Relaxed structures: KSbO3/CaHf0.5Ti0.5O3 on LaGaO3(001)

Each layer is strained to the substrate's lattice, and an alloy is one ordered cell. In a superlattice, the layers' middles were held while the interfaces relaxed.

Bulk CaHf0.5Ti0.5O3, strained in its (001) plane, started from a⁻a⁻c⁺ tilts (CaHf0.5Ti0.5O3), relaxed in r2SCAN:
{"group": "P2_1/c", "cell": {"a": 5.509, "b": 5.509, "c": 9.542, "beta": 125.0}, "sites": [["Ca", "4e", 0.2392, 0.5432, 0.7485], ["Hf", "2b", 0.5, 0, 0], ["O", "4e", 0.1489, 0.7104, 0.4524], ["O", "4e", 0.2401, 0.1985, 0.4523], ["O", "4e", 0.3334, 0.527, 0.243], ["Ti", "2c", 0, 0, 0.5]]}

Bulk CaHf0.5Ti0.5O3, strained in its (001) plane, started from a⁻a⁻c⁻ tilts (CaHf0.5Ti0.5O3), relaxed in r2SCAN:
{"group": "P-1", "cell": {"a": 5.509, "b": 5.509, "c": 5.524, "alpha": 119.55, "beta": 119.83, "gamma": 90.0}, "sites": [["Ca", "2i", 0.2686, 0.75, 0.5175], ["Hf", "1a", 0, 0, 0], ["O", "2i", 0.1577, 0.2616, 0.9049], ["O", "2i", 0.3091, 0.3092, 0.5126], ["O", "2i", 0.316, 0.8019, 0.0035], ["Ti", "1e", 0.5, 0.5, 0]]}

A superlattice of the two layers (11 Ca, 6 Hf, 13 K, 72 O, 13 Sb and 5 Ti atoms), relaxed in r2SCAN:
120
Lattice="5.509 0 0 0 5.509 0 -0.098 -0.0047 47.4483" pbc="T T T"
O 3.845 1.189 0.329
O 4.298 3.869 0.328
O 2.323 2.868 1.949
O 0.38 0.114 2.026
Ca 5.472 2.508 1.994
Ca 2.726 5.316 1.984
O 3.879 1.065 3.587
O 4.443 3.873 3.595
Ti 5.469 5.502 3.914
Hf 2.75 2.759 3.958
O 1.056 1.601 4.265
O 1.59 4.429 4.267
O 4.987 5.354 5.818
Ca 2.68 0.236 5.885
O 3.233 2.598 5.935
Ca 0.026 2.994 5.857
O 1.135 1.661 7.443
O 1.638 4.35 7.444
Hf 5.473 0 7.816
Ti 2.719 2.754 7.816
O 3.8 1.159 8.188
O 4.303 3.848 8.189
O 2.212 2.903 9.715
O 0.453 0.149 9.824
Ca 5.413 2.516 9.782
Ca 2.761 5.271 9.758
O 3.871 1.093 11.351
O 4.375 3.914 11.352
Ti 5.456 0 11.724
Hf 2.701 2.754 11.724
O 1.027 1.595 12.096
O 1.531 4.416 12.097
O 4.949 5.36 13.623
Ca 2.641 0.238 13.69
O 3.19 2.606 13.732
Ca -0.011 2.993 13.666
O 1.095 1.659 15.237
O 1.593 4.349 15.266
Hf 5.425 0.013 15.62
Ti 2.68 2.749 15.626
O 3.742 1.145 15.978
O 4.264 3.849 16.018
O 2.191 2.867 17.512
O 0.382 0.18 17.626
Ca 2.712 5.256 17.578
Ca 5.36 2.562 17.658
O 3.823 1.122 19.147
O 4.254 3.961 19.285
Ti 5.461 0.015 19.493
Hf 2.62 2.706 19.512
O 1.387 4.362 19.67
O 0.881 1.669 19.826
Ca 5.397 2.997 21.445
K 2.651 0.069 21.473
O 2.956 2.77 21.586
O 5.244 5.399 21.566
O 1.071 1.615 23.291
O 1.427 4.274 23.397
Sb 5.406 0.024 23.502
Sb 2.683 2.763 23.524
O 3.866 1.213 23.632
O 4.247 3.942 23.598
O 0.014 0.022 25.498
O 2.571 2.743 25.509
K 5.423 2.743 25.536
K 2.669 5.482 25.539
O 3.999 4.171 27.45
Sb 5.424 -0.003 27.495
O 1.338 1.323 27.542
O 4.086 1.417 27.463
Sb 2.66 2.748 27.501
O 1.239 4.079 27.532
O 2.687 2.755 29.485
K 5.415 2.75 29.484
K 2.662 5.503 29.485
O 5.389 5.503 29.484
Sb 5.411 -0.002 31.476
O 3.947 1.289 31.479
O 1.193 1.462 31.473
Sb 2.656 2.753 31.476
O 4.12 4.043 31.479
O 1.366 4.216 31.473
K 2.657 -0.002 33.473
O 5.415 -0.002 33.473
O 2.652 2.752 33.473
K 5.411 2.752 33.473
Sb 5.411 -0.003 35.469
O 1.366 1.288 35.472
O 4.12 1.461 35.466
Sb 2.656 2.752 35.469
O 1.193 4.043 35.472
O 3.947 4.216 35.466
K 2.656 -0.003 37.466
O 5.407 -0.003 37.466
O 2.661 2.752 37.466
K 5.411 2.752 37.466
Sb 5.412 0 39.45
O 1.195 1.459 39.434
O 1.36 4.215 39.432
O 3.953 1.296 39.463
Sb 2.653 2.755 39.453
O 4.114 4.052 39.462
O -0.059 0.001 41.434
K 2.655 0.003 41.439
O 2.614 2.758 41.429
K 5.41 2.758 41.439
Sb 5.403 0.007 43.413
O 4.05 1.409 43.36
Sb 2.661 2.761 43.419
O 4.006 4.155 43.364
O 1.297 1.372 43.464
O 1.267 4.119 43.467
K 2.649 0.033 45.36
O 5.306 -0.003 45.368
O 2.777 2.744 45.432
K 5.413 2.783 45.357
O 1.013 1.677 47.365
Sb 2.615 2.746 47.431
O 1.574 4.378 47.356
Hf -0.086 5.487 47.405
